Relaxed structures from a DFT study of S at the Σ13 (510)[001] symmetric tilt grain boundary in bcc Mo

They can include metastable forms and reference structures, such as a clean host or a free molecule. Learned potentials proposed many of the starting structures, and made any amorphous part.

A bicrystal and its third vector (Mo126S), relaxed in r2SCAN:
127
Lattice="4.7262 8.0329 0.001 -4.7262 8.0329 -0.0009 0.0054 0.0002 26.5356" pbc="T T T"
Mo -3.15 6.821 0.001
Mo 0.001 6.823 0
Mo 3.152 6.821 -0.001
Mo -3.149 9.971 -0.001
Mo 0.001 9.971 0
Mo 3.151 9.971 0.001
Mo 0.003 3.777 1.27
Mo -1.573 11.81 1.269
Mo 1.578 11.81 1.268
Mo 0.002 0.576 1.607
Mo -1.573 8.611 1.608
Mo 1.576 8.611 1.608
Mo -1.573 5.629 2.193
Mo 1.578 5.628 2.195
Mo 0.002 13.66 2.203
Mo -3.149 10.49 2.978
Mo 0.002 10.49 2.98
Mo 3.153 10.491 2.98
Mo -3.149 7.41 3.458
Mo 0.001 7.409 3.461
Mo 3.152 7.409 3.46
Mo 0.002 4.347 4.176
Mo -1.573 12.38 4.176
Mo 1.576 12.38 4.174
Mo 0.002 1.223 4.738
Mo -1.573 9.258 4.74
Mo 1.576 9.259 4.741
Mo -1.574 6.183 5.333
Mo 1.578 6.183 5.333
Mo 0.002 14.212 5.335
Mo -1.575 3.087 5.993
Mo 1.578 3.087 5.991
Mo 0.002 11.121 5.997
Mo -3.148 8.031 6.602
Mo 0.002 8.034 6.602
Mo 3.151 8.029 6.602
Mo 0.003 4.95 7.214
Mo -1.572 12.98 7.218
Mo 1.575 12.982 7.215
Mo 0.002 1.844 7.839
Mo -1.573 9.879 7.855
Mo 1.577 9.881 7.86
Mo -1.572 6.803 8.459
Mo 1.576 6.805 8.46
Mo 0.002 14.837 8.454
Mo -1.576 3.686 9.026
Mo 1.579 3.688 9.025
Mo 0.001 11.722 9.037
Mo -3.142 8.642 9.733
Mo 0 8.647 9.749
Mo 3.142 8.643 9.738
Mo -3.158 5.58 10.25
Mo 0.003 5.583 10.24
Mo 3.161 5.584 10.251
Mo 0 2.381 10.864
Mo -1.567 10.449 10.967
Mo 1.567 10.445 10.982
Mo -1.577 7.475 11.631
Mo 1.576 7.453 11.618
Mo 0.003 15.479 11.612
Mo -1.602 4.321 11.938
Mo 1.596 4.293 11.945
Mo -0.008 12.277 11.988
Mo 3.075 9.23 13.137
S 0.006 2.944 13.268
Mo -3.152 6.092 13.265
Mo 3.166 6.092 13.27
Mo 0.007 6.157 13.268
Mo 0.008 9.29 13.266
Mo -3.061 9.23 13.396
Mo 0.022 12.277 14.548
Mo -1.583 4.293 14.59
Mo 1.616 4.321 14.597
Mo -1.563 7.453 14.917
Mo 1.591 7.474 14.903
Mo 0.01 15.479 14.924
Mo -1.554 10.445 15.555
Mo 1.581 10.449 15.569
Mo 0.013 2.381 15.671
Mo -3.147 5.583 16.285
Mo 0.01 5.583 16.296
Mo 3.171 5.58 16.286
Mo -3.129 8.643 16.797
Mo 0.013 8.647 16.787
Mo 3.156 8.642 16.802
Mo -1.566 3.688 17.51
Mo 1.59 3.686 17.509
Mo 0.012 11.722 17.498
Mo -1.563 6.805 18.074
Mo 1.585 6.803 18.075
Mo 0.012 14.837 18.083
Mo 0.012 1.844 18.696
Mo -1.563 9.881 18.676
Mo 1.586 9.879 18.682
Mo 0.011 4.95 19.322
Mo -1.562 12.982 19.321
Mo 1.585 12.98 19.318
Mo -3.138 8.029 19.933
Mo 0.012 8.034 19.934
Mo 3.162 8.031 19.933
Mo -1.564 3.087 20.544
Mo 1.588 3.087 20.541
Mo 0.011 11.121 20.539
Mo -1.565 6.183 21.202
Mo 1.587 6.183 21.201
Mo 0.011 14.212 21.201
Mo 0.011 1.223 21.798
Mo -1.563 9.259 21.795
Mo 1.586 9.258 21.796
Mo 0.011 4.347 22.36
Mo -1.563 12.38 22.362
Mo 1.586 12.38 22.36
Mo -3.139 7.409 23.076
Mo 0.012 7.409 23.075
Mo 3.162 7.41 23.078
Mo -3.14 10.491 23.555
Mo 0.011 10.49 23.556
Mo 3.162 10.49 23.557
Mo -1.565 5.628 24.34
Mo 1.586 5.629 24.342
Mo 0.011 13.66 24.333
Mo 0.011 0.576 24.929
Mo -1.563 8.611 24.928
Mo 1.586 8.611 24.928
Mo 0.01 3.777 25.266
Mo -1.565 11.81 25.268
Mo 1.586 11.81 25.267
